Relaxed structures: Immm LiC(112) on P-4m2 AlInP2(100) [zincblende (110)]

3 cells of LiC(112) on 3 of AlInP2(100), with [11-1] along [010]; the film is strained by −0.2% and −3.0% in the plane and +1.7% along its normal. The learned potential PET-MAD placed the film on the substrate, for up to three pairs of terminations. DFT then relaxed up to 6 Å on each side of the interface, with the rest of the substrate held and the rest of the film rigid, and the same atoms of each slab alone.

The interface (15 Al, 60 C, 15 In, 60 Li and 30 P atoms), relaxed in r2SCAN+rVV10:
180
Lattice="3.9996 0 0 0 17.0639 0 0 0 51.84" pbc="T T F"
P 1.995 3.938 6.719
P 1.995 9.625 6.719
P 1.995 15.313 6.719
In 3.994 5.266 7.302
In 3.994 10.954 7.302
In 3.994 16.642 7.302
Al 2.001 2.82 8.808
Al 2.001 8.508 8.808
Al 2.001 14.196 8.808
P 0 1.528 8.857
P 0 7.216 8.857
P 0 12.904 8.857
P 2.001 4.105 10.85
In 0.002 5.67 10.898
P 2.001 9.793 10.85
In 0.002 11.358 10.898
P 2.001 15.481 10.85
In 0.002 17.046 10.898
P 0 1.55 12.866
Al 2 2.844 12.866
P 0 7.238 12.866
Al 2 8.532 12.866
P 0 12.925 12.866
Al 2 14.22 12.866
In 0 0 14.866
P 2 4.138 14.866
In 0 5.688 14.866
P 2 9.826 14.866
In 0 11.376 14.866
P 2 15.514 14.866
P 0 1.55 16.865
Al 2 2.844 16.865
P 0 7.238 16.865
Al 2 8.532 16.865
P 0 12.925 16.865
Al 2 14.22 16.865
In 0 0 18.865
P 2 4.138 18.865
In 0 5.688 18.865
P 2 9.826 18.865
In 0 11.376 18.865
P 2 15.514 18.865
Al 2.013 2.833 20.842
Al 1.991 14.201 20.839
P 0.007 1.533 20.883
P 3.995 7.221 20.895
Al 1.994 8.524 20.854
P 3.996 12.901 20.902
P 2.052 4.141 22.802
P 2.003 9.83 22.837
P 1.942 15.535 22.792
In 3.945 0.016 22.925
In 0.072 5.684 22.934
In 3.98 11.375 22.95
Al 1.944 2.74 24.691
Al 2.254 8.401 24.707
Al 1.816 14.179 24.693
P 3.931 1.455 25.005
P 0.241 7.121 25.01
P 3.846 12.846 25.043
C 1.986 3.839 26.361
C 2.562 9.474 26.373
C 1.558 15.268 26.358
Li 2.08 11.743 26.751
Li 3.366 0.025 27.035
Li 3.98 2.891 27.069
Li 0.347 5.715 27.086
Li 0.714 8.621 27.111
Li 3.387 14.255 27.088
C 2.125 4.282 27.518
C 2.989 9.86 27.477
C 1.181 15.654 27.482
C 3.844 1.646 28.804
C 0.924 7.335 28.837
C 2.669 13.062 28.768
Li 1.759 2.723 29.096
Li 2.818 8.411 29.108
Li 3.808 11.111 29.07
Li 0.617 14.116 29.169
Li 1.161 16.866 29.236
C 3.086 0.807 29.339
Li 2.295 5.473 29.258
C 1.834 12.261 29.252
C 0.204 6.463 29.367
C 2.181 4.102 30.921
C 3.549 9.835 30.867
C 0.949 15.494 30.914
Li 1.466 10.881 31.017
Li 3.531 2.218 31.144
Li 0.058 5.123 31.091
Li 0.831 7.947 31.139
Li 2.296 13.59 31.134
Li 2.838 16.515 31.077
C 2.762 8.991 31.349
C 1.405 3.236 31.373
C 0.17 14.639 31.385
C 3.302 0.851 32.81
C 0.636 6.539 32.81
C 1.969 12.227 32.81
Li 1.181 1.921 33.061
Li 1.935 4.732 33.141
Li 2.514 7.609 33.061
Li 3.268 10.42 33.141
Li 3.847 13.297 33.061
Li 0.602 16.108 33.141
C 2.479 0.12 33.396
C 3.812 5.808 33.396
C 1.146 11.496 33.396
C 1.73 3.318 34.797
C 3.063 9.006 34.797
C 0.397 14.694 34.797
Li 3.608 4.388 35.047
Li 0.942 10.076 35.047
Li 2.275 15.764 35.047
Li 3.03 1.51 35.128
Li 0.363 7.199 35.128
Li 1.696 12.886 35.128
C 0.907 2.586 35.382
C 2.24 8.274 35.382
C 3.573 13.962 35.382
C 2.824 0.097 36.783
C 0.158 5.785 36.783
C 1.491 11.472 36.783
Li 0.703 1.167 37.033
Li 2.036 6.855 37.033
Li 3.369 12.542 37.033
Li 1.457 3.977 37.114
Li 2.791 9.665 37.114
Li 0.124 15.353 37.114
C 3.335 5.053 37.368
C 0.668 10.741 37.368
C 2.001 16.429 37.368
C 1.252 2.563 38.769
C 2.585 8.251 38.769
C 3.919 13.939 38.769
Li 3.13 3.633 39.02
Li 0.464 9.321 39.02
Li 1.797 15.009 39.02
Li 2.552 0.756 39.1
Li 3.885 6.444 39.1
Li 1.218 12.132 39.1
C 0.429 1.832 39.355
C 1.762 7.52 39.355
C 3.096 13.208 39.355
C 3.613 5.074 40.78
C 0.946 10.762 40.78
C 2.279 16.45 40.78
Li 0.19 0.418 41.012
Li 1.523 6.106 41.012
Li 2.856 11.794 41.012
Li 0.93 3.207 41.078
Li 2.264 8.895 41.078
Li 3.597 14.583 41.078
C 2.84 4.24 41.293
C 0.174 9.928 41.293
C 1.507 15.616 41.293
C 0.656 1.815 42.742
C 1.99 7.503 42.742
C 3.323 13.191 42.742
Li 2.581 2.857 42.992
Li 3.914 8.544 42.992
Li 1.248 14.232 42.992
Li 3.332 5.67 43.077
Li 0.666 11.358 43.077
Li 1.999 17.046 43.077
C 3.933 1 43.347
C 1.267 6.688 43.347
C 2.6 12.376 43.347
C 3.117 4.314 44.774
C 0.451 10.002 44.774
C 1.784 15.691 44.774
Li 1.052 5.153 44.853
Li 2.386 10.841 44.853
Li 3.719 16.529 44.853
Li 0.436 2.545 44.991
Li 1.769 8.233 44.991
Li 3.102 13.921 44.991
C 2.324 3.429 45.153
C 3.657 9.117 45.153
C 0.991 14.805 45.153

The strained slab of Immm LiC(112) alone (60 C and 60 Li atoms), relaxed in r2SCAN+rVV10:
120
Lattice="3.9996 0 0 0 17.0639 0 0 0 32" pbc="T T F"
C 2.754 4.864 6.93
C 0.088 10.552 6.93
C 1.421 16.24 6.93
Li 3.283 0.091 7.072
Li 0.617 5.779 7.072
Li 1.95 11.467 7.071
Li 0.015 3.141 7.218
Li 1.348 8.829 7.218
Li 2.681 14.517 7.217
C 1.934 3.997 7.301
C 3.268 9.685 7.301
C 0.601 15.373 7.301
C 3.771 1.627 8.723
C 1.105 7.315 8.723
C 2.438 13.003 8.723
Li 1.712 2.644 8.991
Li 3.045 8.332 8.991
Li 0.378 14.02 8.99
Li 2.467 5.455 9.092
Li 3.8 11.143 9.092
Li 1.134 16.831 9.092
C 3.057 0.802 9.33
C 0.39 6.49 9.33
C 1.724 12.178 9.33
C 2.211 4.081 10.777
C 3.544 9.769 10.777
C 0.878 15.457 10.777
Li 0.116 5.109 10.991
Li 1.45 10.797 10.991
Li 2.783 16.485 10.991
Li 3.537 2.21 11.066
Li 0.871 7.898 11.066
Li 2.204 13.586 11.066
C 1.442 3.238 11.288
C 2.775 8.927 11.288
C 0.109 14.614 11.288
C 3.295 0.807 12.724
C 0.628 6.495 12.724
C 1.961 12.183 12.724
Li 1.173 1.877 12.975
Li 2.506 7.565 12.975
Li 3.84 13.253 12.975
Li 1.928 4.687 13.055
Li 3.261 10.375 13.055
Li 0.595 16.063 13.055
C 2.472 0.075 13.31
C 3.805 5.763 13.31
C 1.139 11.451 13.31
C 1.723 3.273 14.711
C 3.056 8.961 14.711
C 0.389 14.649 14.711
Li 3.022 1.466 15.041
Li 3.601 4.343 14.961
Li 0.356 7.154 15.041
Li 0.934 10.031 14.961
Li 1.689 12.842 15.041
Li 2.268 15.719 14.961
C 0.9 2.542 15.296
C 2.233 8.23 15.296
C 3.566 13.918 15.296
C 2.817 0.052 16.697
C 0.15 5.74 16.697
C 1.484 11.428 16.697
Li 0.695 1.122 16.947
Li 2.029 6.81 16.947
Li 3.362 12.498 16.947
Li 1.45 3.933 17.028
Li 2.783 9.62 17.028
Li 0.117 15.309 17.028
C 3.327 5.008 17.282
C 0.661 10.696 17.282
C 1.994 16.384 17.282
C 1.245 2.518 18.683
C 2.578 8.207 18.683
C 3.911 13.895 18.683
Li 3.123 3.589 18.934
Li 0.456 9.277 18.934
Li 1.79 14.965 18.934
Li 2.544 0.711 19.014
Li 3.877 6.399 19.014
Li 1.211 12.087 19.014
C 0.422 1.787 19.269
C 1.755 7.475 19.269
C 3.088 13.163 19.269
C 3.605 5.03 20.694
C 0.939 10.718 20.694
C 2.272 16.406 20.694
Li 0.182 0.373 20.926
Li 1.515 6.061 20.926
Li 2.848 11.749 20.926
Li 0.923 3.163 20.992
Li 2.256 8.851 20.992
Li 3.589 14.539 20.992
C 2.833 4.196 21.206
C 0.166 9.884 21.206
C 1.499 15.572 21.206
C 0.649 1.771 22.656
C 1.982 7.459 22.656
C 3.315 13.147 22.656
Li 2.574 2.812 22.906
Li 3.907 8.5 22.906
Li 1.241 14.188 22.906
Li 3.325 5.626 22.991
Li 0.658 11.314 22.991
Li 1.992 17.002 22.991
C 3.926 0.956 23.261
C 1.26 6.644 23.261
C 2.593 12.332 23.261
C 3.11 4.27 24.688
C 0.443 9.958 24.688
C 1.776 15.646 24.688
Li 1.045 5.108 24.767
Li 2.378 10.796 24.767
Li 3.711 16.484 24.767
Li 0.428 2.501 24.905
Li 1.762 8.189 24.905
Li 3.095 13.877 24.905
C 2.316 3.384 25.067
C 3.65 9.072 25.067
C 0.983 14.76 25.067

The interface (15 Al, 60 C, 15 In, 60 Li and 30 P atoms), relaxed in r2SCAN+rVV10:
180
Lattice="3.9996 0 0 0 17.0639 0 0 0 51.84" pbc="T T F"
P 3.997 1.447 6.666
P 3.997 7.135 6.666
P 3.997 12.823 6.666
Al 1.998 2.474 7.34
Al 1.998 8.162 7.34
Al 1.998 13.85 7.34
In 0.002 0.021 8.791
In 0.002 5.709 8.791
In 0.002 11.397 8.791
P 2 4.163 8.959
P 2 9.851 8.959
P 2 15.539 8.959
P 0.001 1.526 10.878
Al 2.001 2.829 10.935
P 0.001 7.214 10.878
Al 2.001 8.517 10.935
P 0.001 12.902 10.878
Al 2.001 14.204 10.935
In 0 0 12.907
P 2 4.138 12.907
In 0 5.688 12.907
P 2 9.826 12.907
In 0 11.376 12.907
P 2 15.514 12.907
P 0 1.55 14.907
Al 2 2.844 14.907
P 0 7.238 14.907
Al 2 8.532 14.907
P 0 12.925 14.907
Al 2 14.22 14.907
In 0 0 16.907
P 2 4.138 16.907
In 0 5.688 16.907
P 2 9.826 16.907
In 0 11.376 16.907
P 2 15.514 16.907
P 0 1.55 18.907
Al 2 2.844 18.907
P 0 7.238 18.907
Al 2 8.532 18.907
P 0 12.925 18.907
Al 2 14.22 18.907
In 0.004 0.006 20.922
P 2.008 4.113 20.922
In 0.014 5.661 20.876
P 1.996 9.837 20.898
In 3.988 11.386 20.908
P 2.001 15.508 20.921
P 0.077 7.259 22.831
P 0.003 1.558 22.943
Al 2.086 8.546 22.902
P 3.934 12.923 22.925
Al 1.908 14.229 22.948
Al 2.021 2.861 22.972
In 0.088 5.571 24.658
In 0.194 11.173 24.715
In 3.727 16.898 24.755
P 2.063 4.054 25
P 2.19 9.668 24.964
P 1.752 15.396 24.987
C 0.395 6.653 26.589
C 0.169 12.23 26.724
C 3.342 0.872 26.78
Li 0.607 2.742 26.944
Li 2.769 8.271 27.06
Li 2.136 11.124 27.133
Li 1.666 14.016 27.118
Li 2.632 5.386 27.221
Li 1.251 16.852 27.173
C 2.564 1.552 27.482
C 0.926 7.103 27.619
C 3.607 12.964 27.559
C 0.052 3.992 28.801
C 2.734 9.651 28.822
C 1.471 15.388 28.856
Li 1.989 2.879 29.107
Li 0.661 8.587 29.132
Li 3.349 14.343 29.134
Li 2.848 0.179 29.242
Li 0.042 11.518 29.229
C 3.231 4.764 29.351
Li 1.247 5.819 29.36
C 1.972 10.479 29.369
C 0.729 16.218 29.423
C 2.518 1.517 30.923
C 3.838 12.884 30.914
C 1.14 7.187 30.98
Li 0.429 0.493 31.133
Li 3.031 6.157 31.128
Li 1.738 11.859 31.099
Li 3.818 3.391 31.164
Li 2.475 9.087 31.176
Li 1.175 14.773 31.178
C 1.729 2.36 31.401
C 0.36 8.061 31.411
C 3.071 13.738 31.407
C 3.577 4.776 32.852
C 2.244 10.464 32.852
C 0.911 16.152 32.852
Li 1.456 3.706 33.102
Li 0.123 9.394 33.102
Li 2.789 15.082 33.102
Li 2.211 0.895 33.183
Li 0.877 6.583 33.183
Li 3.544 12.271 33.183
C 2.754 5.508 33.438
C 1.421 11.195 33.438
C 0.088 16.884 33.438
C 2.005 2.309 34.838
C 0.672 7.997 34.838
C 3.338 13.685 34.838
Li 3.884 1.239 35.089
Li 2.55 6.927 35.089
Li 1.217 12.615 35.089
Li 3.305 4.117 35.169
Li 1.972 9.805 35.169
Li 0.638 15.493 35.169
C 1.182 3.041 35.424
C 3.849 8.729 35.424
C 2.516 14.417 35.424
C 3.1 5.531 36.825
C 1.766 11.219 36.825
C 0.433 16.907 36.825
Li 0.978 4.461 37.075
Li 3.645 10.149 37.075
Li 2.311 15.837 37.075
Li 1.733 1.65 37.156
Li 0.4 7.338 37.156
Li 3.066 13.026 37.156
C 3.61 0.574 37.41
C 2.277 6.262 37.41
C 0.943 11.95 37.41
C 1.528 3.064 38.811
C 0.194 8.752 38.811
C 2.861 14.44 38.811
Li 3.406 1.994 39.061
Li 2.827 4.871 39.142
Li 2.072 7.682 39.061
Li 1.494 10.559 39.142
Li 0.739 13.37 39.061
Li 0.161 16.247 39.142
C 0.704 3.796 39.396
C 3.371 9.484 39.396
C 2.038 15.172 39.396
C 3.888 0.553 40.821
C 2.555 6.241 40.821
C 1.222 11.929 40.821
Li 1.206 2.42 41.12
Li 0.465 5.21 41.054
Li 3.872 8.108 41.12
Li 3.131 10.898 41.054
Li 2.539 13.796 41.12
Li 1.798 16.585 41.054
C 3.115 1.387 41.334
C 1.782 7.075 41.334
C 0.449 12.763 41.334
C 0.932 3.812 42.784
C 3.598 9.5 42.784
C 2.265 15.188 42.784
Li 2.856 2.771 43.034
Li 1.523 8.459 43.034
Li 0.19 14.147 43.034
Li 2.274 5.645 43.119
Li 0.941 11.333 43.119
Li 3.608 17.021 43.119
C 0.209 4.627 43.389
C 2.876 10.315 43.389
C 1.542 16.003 43.389
C 3.392 1.313 44.816
C 2.059 7.001 44.816
C 0.726 12.689 44.816
Li 1.328 0.474 44.895
Li 3.994 6.162 44.895
Li 2.661 11.85 44.895
Li 0.711 3.082 45.032
Li 3.377 8.77 45.032
Li 2.044 14.458 45.032
C 2.599 2.199 45.194
C 1.266 7.887 45.194
C 3.932 13.575 45.194
